Relaxed crystal structures

La3CdN (Pm-3m), relaxed in r2SCAN+rVV10:
{"group": "Pm-3m", "cell": {"a": 5.112}, "sites": [["La", "3c", 0, 0.5, 0.5], ["Cd", "1a", 0, 0, 0], ["N", "1b", 0.5, 0.5, 0.5]]}

Y3CdN (Pm-3m), relaxed in r2SCAN+rVV10:
{"group": "Pm-3m", "cell": {"a": 4.807}, "sites": [["Y", "3c", 0, 0.5, 0.5], ["Cd", "1a", 0, 0, 0], ["N", "1b", 0.5, 0.5, 0.5]]}

Sc3CdN (Pm-3m), relaxed in r2SCAN+rVV10:
{"group": "Pm-3m", "cell": {"a": 4.442}, "sites": [["Sc", "3c", 0, 0.5, 0.5], ["Cd", "1a", 0, 0, 0], ["N", "1b", 0.5, 0.5, 0.5]]}

Lu3MgN (Pm-3m), relaxed in r2SCAN+rVV10:
{"group": "Pm-3m", "cell": {"a": 4.709}, "sites": [["Lu", "3c", 0, 0.5, 0.5], ["Mg", "1a", 0, 0, 0], ["N", "1b", 0.5, 0.5, 0.5]]}

Y3MgN (Pm-3m), relaxed in PBEsol:
{"group": "Pm-3m", "cell": {"a": 4.821}, "sites": [["Y", "3c", 0, 0.5, 0.5], ["Mg", "1a", 0, 0, 0], ["N", "1b", 0.5, 0.5, 0.5]]}

CaLa3N (Pm-3m), relaxed in r2SCAN:
{"group": "Pm-3m", "cell": {"a": 5.299}, "sites": [["La", "3c", 0, 0.5, 0.5], ["Ca", "1a", 0, 0, 0], ["N", "1b", 0.5, 0.5, 0.5]]}

Ti3AuN (Pm-3m), relaxed in r2SCAN+rVV10:
{"group": "Pm-3m", "cell": {"a": 4.106}, "sites": [["Ti", "3c", 0, 0.5, 0.5], ["Au", "1a", 0, 0, 0], ["N", "1b", 0.5, 0.5, 0.5]]}

Y3MgN (Imma), relaxed in r2SCAN+rVV10:
{"group": "Imma", "cell": {"a": 6.886, "b": 9.721, "c": 6.87}, "sites": [["Y", "4e", 0, 0.25, 0.026], ["Y", "8g", 0.25, 0.9871, 0.25], ["Mg", "4e", 0, 0.25, 0.5003], ["N", "4a", 0, 0, 0]]}

Y3MgN (Cmcm), relaxed in r2SCAN+rVV10:
{"group": "Cmcm", "cell": {"a": 3.566, "b": 13.611, "c": 9.686}, "sites": [["Y", "8f", 0, 0.3836, 0.0432], ["Y", "4c", 0, 0.0387, 0.25], ["Mg", "4c", 0, 0.7417, 0.25], ["N", "4a", 0, 0, 0]]}
